Relaxed crystal structures

MgCoGa2 (Pnma), relaxed in PBE:
{"group": "Pnma", "cell": {"a": 6.956, "b": 7.037, "c": 5.101}, "sites": [["Mg", "4c", 0.029, 0.25, 0.1053], ["Co", "4c", 0.3724, 0.25, 0.8802], ["Ga", "8d", 0.1701, 0.0511, 0.6072]]}

MgCoGa2 (P21/c), relaxed in PBE:
{"group": "P2_1/n", "cell": {"a": 5.167, "b": 7.254, "c": 6.589, "beta": 85.74}, "sites": [["Mg", "4e", 0.8842, 0.0434, 0.2977], ["Co", "4e", 0.403, 0.8951, 0.305], ["Ga", "4e", 0.3513, 0.1409, 0.0341], ["Ga", "4e", 0.3623, 0.2211, 0.4217]]}

YCoGa2 (Cmcm), relaxed in PBE:
{"group": "Cmcm", "cell": {"a": 4.05, "b": 10.149, "c": 6.797}, "sites": [["Y", "4c", 0, 0.4338, 0.25], ["Co", "4c", 0, 0.7128, 0.25], ["Ga", "8f", 0, 0.1518, 0.0549]]}

Co2Ga2Ge (P-4c2), relaxed in PBE:
{"group": "P-4c2", "cell": {"a": 5.556, "c": 8.981}, "sites": [["Co", "2c", 0, 0, 0], ["Co", "2b", 0.5, 0.5, 0.25], ["Co", "4i", 0, 0.5, 0.1333], ["Ge", "4e", 0.1822, 0.1822, 0.25], ["Ga", "8j", 0.3464, 0.2217, 0.5814]]}

MgCo2Ga5 (Pnnm), relaxed in PBE:
{"group": "Pnnm", "cell": {"a": 6.292, "b": 6.711, "c": 6.11}, "sites": [["Co", "4g", 0.1607, 0.1402, 0], ["Mg", "2c", 0, 0.5, 0], ["Ga", "2d", 0, 0.5, 0.5], ["Ga", "8h", 0.3533, 0.3423, 0.256]]}

CoGa3 (Pnma), relaxed in PBE:
{"group": "Pnma", "cell": {"a": 6.65, "b": 7.554, "c": 4.749}, "sites": [["Co", "4c", 0.8657, 0.25, 0.9252], ["Ga", "4c", 0.0031, 0.25, 0.4127], ["Ga", "8d", 0.1691, 0.0509, 0.872]]}

CoZnGa2 (P21/c), relaxed in PBE:
{"group": "P2_1/n", "cell": {"a": 6.189, "b": 6.195, "c": 6.655, "beta": 87.78}, "sites": [["Co", "4e", 0.1538, 0.1538, -0.0089], ["Ga", "2c", 0, 0.5, 0], ["Ga", "2b", 0.5, 0, 0], ["Zn", "4e", 0.341, 0.3415, 0.2577], ["Ga", "4e", 0.3474, 0.3462, 0.735]]}

CoZnGa2 (P42nm), relaxed in PBE:
{"group": "P4_2nm", "cell": {"a": 6.193, "c": 6.642}, "sites": [["Co", "4c", 0.1535, 0.1535, 0], ["Ga", "4b", 0, 0.5, 0.0049], ["Zn", "4c", 0.3477, 0.3477, 0.2566], ["Ga", "4c", 0.3408, 0.3408, 0.7348]]}

CoZnGa2 (P-421m), relaxed in PBE:
{"group": "P-42_1m", "cell": {"a": 6.184, "c": 6.662}, "sites": [["Co", "4e", 0.1531, 0.6531, 0.7369], ["Ga", "4d", 0, 0, 0.7706], ["Zn", "4e", 0.348, 0.848, 0.0077], ["Ga", "4e", 0.3387, 0.8387, 0.4836]]}

MgCoGa2 (P-421m), relaxed in PBE:
{"group": "P-42_1m", "cell": {"a": 6.281, "c": 6.964}, "sites": [["Co", "4e", 0.1534, 0.6534, 0.7226], ["Ga", "4d", 0, 0, 0.7415], ["Mg", "4e", 0.3344, 0.8344, 0.0159], ["Ga", "4e", 0.3416, 0.8416, 0.4857]]}
